Relaxed structures from a DFT study of CH3CHCH2 adsorbed on Rh(211)

They can include metastable forms and reference structures, such as a clean host or a free molecule. Learned potentials proposed many of the starting structures, and made any amorphous part.

A slab (C3H6Rh72), relaxed in rev-vdW-DF2 with the first 36 atoms held:
81
Lattice="10.4379 0 0 -2.0876 10.227 0 0 0 25" pbc="T T F"
Rh 9.394 0.852 6
Rh 7.307 2.557 6
Rh 5.219 4.261 6
Rh 3.131 5.966 6
Rh 1.044 7.67 6
Rh -1.044 9.375 6
Rh 3.479 0 6.778
Rh 1.392 1.704 6.778
Rh -0.696 3.409 6.778
Rh 7.654 5.114 6.778
Rh 5.567 6.818 6.778
Rh 3.479 8.523 6.778
Rh 5.915 0.852 7.556
Rh 3.827 2.557 7.556
Rh 1.74 4.261 7.556
Rh -0.348 5.966 7.556
Rh 8.002 7.67 7.556
Rh 5.915 9.375 7.556
Rh 0 0 8.334
Rh 8.35 1.704 8.334
Rh 6.263 3.409 8.334
Rh 4.175 5.114 8.334
Rh 2.088 6.818 8.334
Rh 0 8.523 8.334
Rh 2.436 0.852 9.112
Rh 0.348 2.557 9.112
Rh 8.698 4.261 9.112
Rh 6.611 5.966 9.112
Rh 4.523 7.67 9.112
Rh 2.436 9.375 9.112
Rh 6.959 0 9.89
Rh 4.871 1.704 9.89
Rh 2.783 3.409 9.89
Rh 0.696 5.114 9.89
Rh -1.392 6.818 9.89
Rh 6.959 8.523 9.89
Rh 9.384 0.838 10.656
Rh 7.294 2.54 10.656
Rh 5.209 4.243 10.661
Rh 3.121 5.953 10.655
Rh 1.03 7.655 10.654
Rh -1.055 9.359 10.657
Rh 1.375 1.681 11.397
Rh 9.725 3.383 11.398
Rh 7.641 5.087 11.397
Rh 5.552 6.794 11.395
Rh 3.461 8.503 11.394
Rh 1.37 10.207 11.398
Rh 5.905 0.857 12.184
Rh 3.807 2.57 12.211
Rh 1.735 4.26 12.173
Rh -0.33 5.947 12.204
Rh 8.008 7.663 12.18
Rh 5.918 9.373 12.177
Rh 8.352 1.701 13.043
Rh 6.26 3.408 13.041
Rh 4.177 5.118 13.027
Rh 2.1 6.822 13.025
Rh 0.002 8.512 13.039
Rh -2.086 10.223 13.041
Rh 2.432 0.825 13.692
Rh 0.338 2.542 13.688
Rh 8.68 4.244 13.695
Rh 6.604 5.957 13.695
Rh 4.522 7.664 13.692
Rh 2.433 9.36 13.694
Rh 4.844 1.644 14.417
Rh 0.653 5.103 14.445
Rh 9.005 6.769 14.414
Rh 6.928 8.477 14.416
Rh 4.841 10.182 14.414
Rh 2.766 3.371 14.482
C 2.099 4.517 16.221
H 1.012 4.747 16.43
H 2.768 5.368 16.375
H 0.579 2.252 16.584
C 2.526 3.204 16.595
H 1.938 1.133 16.852
H 3.541 3.128 17.009
C 1.565 2.146 17.064
H 1.423 2.227 18.158

A slab (C3H6Rh72), relaxed in rev-vdW-DF2 with the first 36 atoms held:
81
Lattice="10.4379 0 0 -2.0876 10.227 0 0 0 25" pbc="T T F"
Rh 9.394 0.852 6
Rh 7.307 2.557 6
Rh 5.219 4.261 6
Rh 3.131 5.966 6
Rh 1.044 7.67 6
Rh -1.044 9.375 6
Rh 3.479 0 6.778
Rh 1.392 1.704 6.778
Rh -0.696 3.409 6.778
Rh 7.654 5.114 6.778
Rh 5.567 6.818 6.778
Rh 3.479 8.523 6.778
Rh 5.915 0.852 7.556
Rh 3.827 2.557 7.556
Rh 1.74 4.261 7.556
Rh -0.348 5.966 7.556
Rh 8.002 7.67 7.556
Rh 5.915 9.375 7.556
Rh 0 0 8.334
Rh 8.35 1.704 8.334
Rh 6.263 3.409 8.334
Rh 4.175 5.114 8.334
Rh 2.088 6.818 8.334
Rh 0 8.523 8.334
Rh 2.436 0.852 9.112
Rh 0.348 2.557 9.112
Rh 8.698 4.261 9.112
Rh 6.611 5.966 9.112
Rh 4.523 7.67 9.112
Rh 2.436 9.375 9.112
Rh 6.959 0 9.89
Rh 4.871 1.704 9.89
Rh 2.783 3.409 9.89
Rh 0.696 5.114 9.89
Rh -1.392 6.818 9.89
Rh 6.959 8.523 9.89
Rh 9.386 0.839 10.655
Rh 7.291 2.542 10.658
Rh 5.206 4.246 10.654
Rh 3.12 5.952 10.657
Rh 1.032 7.656 10.657
Rh -1.054 9.357 10.656
Rh 1.377 1.682 11.396
Rh 9.722 3.388 11.394
Rh 7.634 5.094 11.394
Rh 5.545 6.795 11.398
Rh 3.463 8.499 11.399
Rh 1.378 10.202 11.397
Rh 5.93 0.837 12.207
Rh 3.833 2.549 12.181
Rh 1.737 4.263 12.176
Rh -0.354 5.97 12.179
Rh 7.981 7.682 12.203
Rh 5.92 9.377 12.181
Rh 0.005 0.009 13.032
Rh 8.348 1.703 13.023
Rh 6.264 3.407 13.041
Rh 4.171 5.107 13.039
Rh 2.084 6.816 13.043
Rh 0 8.525 13.042
Rh 2.427 0.845 13.695
Rh 0.342 2.553 13.692
Rh 8.692 4.253 13.691
Rh 6.599 5.94 13.691
Rh 4.507 7.641 13.689
Rh 2.42 9.365 13.699
Rh 4.825 1.671 14.416
Rh 2.745 3.368 14.413
Rh 0.656 5.071 14.417
Rh 9.009 6.771 14.412
Rh 6.954 8.468 14.445
Rh 4.827 10.202 14.484
H 9.351 1.319 16.161
C 5.684 9.3 16.285
H 8.039 2.503 16.385
H 6.785 9.068 16.388
C 7.404 0.436 16.509
H 5.034 8.501 16.648
C 8.42 1.524 16.713
H 6.441 0.599 17.012
H 8.666 1.604 17.788

A slab (C3H6Rh72), relaxed in rev-vdW-DF2 with the first 36 atoms held:
81
Lattice="10.4379 0 0 -2.0876 10.227 0 0 0 25" pbc="T T F"
Rh 9.394 0.852 6
Rh 7.307 2.557 6
Rh 5.219 4.261 6
Rh 3.131 5.966 6
Rh 1.044 7.67 6
Rh -1.044 9.375 6
Rh 3.479 0 6.778
Rh 1.392 1.704 6.778
Rh -0.696 3.409 6.778
Rh 7.654 5.114 6.778
Rh 5.567 6.818 6.778
Rh 3.479 8.523 6.778
Rh 5.915 0.852 7.556
Rh 3.827 2.557 7.556
Rh 1.74 4.261 7.556
Rh -0.348 5.966 7.556
Rh 8.002 7.67 7.556
Rh 5.915 9.375 7.556
Rh 0 0 8.334
Rh 8.35 1.704 8.334
Rh 6.263 3.409 8.334
Rh 4.175 5.114 8.334
Rh 2.088 6.818 8.334
Rh 0 8.523 8.334
Rh 2.436 0.852 9.112
Rh 0.348 2.557 9.112
Rh 8.698 4.261 9.112
Rh 6.611 5.966 9.112
Rh 4.523 7.67 9.112
Rh 2.436 9.375 9.112
Rh 6.959 0 9.89
Rh 4.871 1.704 9.89
Rh 2.783 3.409 9.89
Rh 0.696 5.114 9.89
Rh -1.392 6.818 9.89
Rh 6.959 8.523 9.89
Rh 9.383 0.84 10.658
Rh 7.295 2.542 10.657
Rh 5.208 4.245 10.659
Rh 3.121 5.953 10.654
Rh 1.03 7.657 10.657
Rh -1.057 9.361 10.656
Rh 1.374 1.681 11.398
Rh 9.723 3.388 11.399
Rh 7.638 5.088 11.398
Rh 5.548 6.792 11.395
Rh 3.457 8.499 11.394
Rh 1.368 10.207 11.398
Rh 5.909 0.851 12.178
Rh 3.825 2.563 12.185
Rh 1.746 4.266 12.177
Rh -0.342 5.965 12.189
Rh 8 7.665 12.179
Rh 5.911 9.374 12.175
Rh 8.349 1.703 13.044
Rh 6.259 3.406 13.042
Rh 4.171 5.108 13.04
Rh 2.082 6.813 13.029
Rh -0.004 8.518 13.04
Rh 8.348 10.225 13.043
Rh 2.431 0.84 13.701
Rh 0.332 2.536 13.696
Rh 8.684 4.256 13.701
Rh 6.596 5.955 13.694
Rh 4.514 7.662 13.691
Rh 2.425 9.363 13.692
Rh 4.846 1.653 14.414
Rh 8.992 6.787 14.415
Rh 6.916 8.481 14.414
Rh 4.833 10.18 14.414
Rh 2.718 3.365 14.46
Rh 0.655 5.043 14.46
H 2.602 7.144 16.103
C 2.598 4.383 16.316
H 3.597 4.835 16.398
C 1.479 5.31 16.387
H 0.887 7.407 16.511
C 1.757 6.762 16.7
H 2.484 3.447 16.891
H 0.586 4.904 16.898
H 2.027 6.863 17.769

A slab (C3H6Rh72), relaxed in rev-vdW-DF2 with the first 36 atoms held:
81
Lattice="10.4379 0 0 -2.0876 10.227 0 0 0 25" pbc="T T F"
Rh 9.394 0.852 6
Rh 7.307 2.557 6
Rh 5.219 4.261 6
Rh 3.131 5.966 6
Rh 1.044 7.67 6
Rh -1.044 9.375 6
Rh 3.479 0 6.778
Rh 1.392 1.704 6.778
Rh -0.696 3.409 6.778
Rh 7.654 5.114 6.778
Rh 5.567 6.818 6.778
Rh 3.479 8.523 6.778
Rh 5.915 0.852 7.556
Rh 3.827 2.557 7.556
Rh 1.74 4.261 7.556
Rh -0.348 5.966 7.556
Rh 8.002 7.67 7.556
Rh 5.915 9.375 7.556
Rh 0 0 8.334
Rh 8.35 1.704 8.334
Rh 6.263 3.409 8.334
Rh 4.175 5.114 8.334
Rh 2.088 6.818 8.334
Rh 0 8.523 8.334
Rh 2.436 0.852 9.112
Rh 0.348 2.557 9.112
Rh 8.698 4.261 9.112
Rh 6.611 5.966 9.112
Rh 4.523 7.67 9.112
Rh 2.436 9.375 9.112
Rh 6.959 0 9.89
Rh 4.871 1.704 9.89
Rh 2.783 3.409 9.89
Rh 0.696 5.114 9.89
Rh -1.392 6.818 9.89
Rh 6.959 8.523 9.89
Rh 9.378 0.839 10.66
Rh 7.292 2.542 10.656
Rh 5.207 4.248 10.656
Rh 3.119 5.952 10.658
Rh 1.033 7.654 10.654
Rh -1.053 9.362 10.654
Rh 1.371 1.684 11.396
Rh 9.719 3.391 11.397
Rh 7.632 5.092 11.399
Rh 5.548 6.798 11.398
Rh 3.465 8.498 11.399
Rh 1.377 10.206 11.394
Rh 5.923 0.842 12.187
Rh 3.825 2.56 12.177
Rh 1.732 4.265 12.179
Rh -0.369 5.979 12.203
Rh 8.006 7.664 12.169
Rh 5.931 9.357 12.21
Rh 0.002 0.002 13.026
Rh 8.351 1.703 13.039
Rh 6.259 3.411 13.043
Rh 4.172 5.114 13.043
Rh 2.079 6.819 13.041
Rh 0.001 8.535 13.027
Rh 2.428 0.85 13.692
Rh 0.339 2.549 13.695
Rh 8.685 4.242 13.695
Rh 6.597 5.957 13.692
Rh 4.499 7.658 13.695
Rh 2.422 9.369 13.694
Rh 4.828 1.668 14.414
Rh 2.743 3.369 14.416
Rh 0.655 5.064 14.414
Rh 9.039 6.776 14.443
Rh 4.82 10.197 14.42
Rh 6.928 8.507 14.48
C 8.196 8.106 16.228
H -1.468 8.869 16.358
H 8.529 7.061 16.465
C 6.848 8.432 16.59
H 9.262 0.334 16.855
H 6.186 7.602 16.863
H 5.46 10.06 16.953
C 6.499 9.764 17.198
H 6.557 9.713 18.301

A slab (C3H6Rh72), relaxed in rev-vdW-DF2 with the first 36 atoms held:
81
Lattice="10.4379 0 0 -2.0876 10.227 0 0 0 25" pbc="T T F"
Rh 9.394 0.852 6
Rh 7.307 2.557 6
Rh 5.219 4.261 6
Rh 3.131 5.966 6
Rh 1.044 7.67 6
Rh -1.044 9.375 6
Rh 3.479 0 6.778
Rh 1.392 1.704 6.778
Rh -0.696 3.409 6.778
Rh 7.654 5.114 6.778
Rh 5.567 6.818 6.778
Rh 3.479 8.523 6.778
Rh 5.915 0.852 7.556
Rh 3.827 2.557 7.556
Rh 1.74 4.261 7.556
Rh -0.348 5.966 7.556
Rh 8.002 7.67 7.556
Rh 5.915 9.375 7.556
Rh 0 0 8.334
Rh 8.35 1.704 8.334
Rh 6.263 3.409 8.334
Rh 4.175 5.114 8.334
Rh 2.088 6.818 8.334
Rh 0 8.523 8.334
Rh 2.436 0.852 9.112
Rh 0.348 2.557 9.112
Rh 8.698 4.261 9.112
Rh 6.611 5.966 9.112
Rh 4.523 7.67 9.112
Rh 2.436 9.375 9.112
Rh 6.959 0 9.89
Rh 4.871 1.704 9.89
Rh 2.783 3.409 9.89
Rh 0.696 5.114 9.89
Rh -1.392 6.818 9.89
Rh 6.959 8.523 9.89
Rh 9.384 0.837 10.657
Rh 7.296 2.543 10.653
Rh 5.206 4.247 10.658
Rh 3.119 5.952 10.657
Rh 1.033 7.657 10.659
Rh -1.055 9.36 10.656
Rh 1.376 1.678 11.399
Rh 9.724 3.383 11.394
Rh 7.633 5.089 11.395
Rh 5.545 6.796 11.398
Rh 3.463 8.499 11.399
Rh 1.371 10.206 11.398
Rh 5.919 0.86 12.174
Rh 3.832 2.557 12.184
Rh 1.739 4.255 12.178
Rh -0.348 5.962 12.175
Rh 7.998 7.666 12.178
Rh 5.914 9.38 12.186
Rh 8.349 1.699 13.032
Rh 6.258 3.405 13.035
Rh 4.172 5.108 13.042
Rh 2.086 6.816 13.044
Rh -0.001 8.52 13.043
Rh 8.345 10.222 13.04
Rh 2.425 0.844 13.702
Rh 0.336 2.544 13.694
Rh 8.691 4.25 13.69
Rh 6.602 5.951 13.694
Rh 4.519 7.656 13.7
Rh 2.418 9.354 13.697
Rh 2.735 3.374 14.414
Rh 0.657 5.068 14.414
Rh 9.014 6.767 14.414
Rh 6.939 8.465 14.413
Rh 4.843 1.632 14.458
Rh 4.809 10.183 14.454
H 8.048 1.416 16.214
H 6.185 2.924 16.195
C 7.062 0.937 16.32
C 5.934 1.855 16.257
H 5.102 1.634 16.948
H 5.739 9.305 17.174
H 3.969 9.502 17.304
C 4.931 10.035 17.329
H 7.141 0.224 18.347
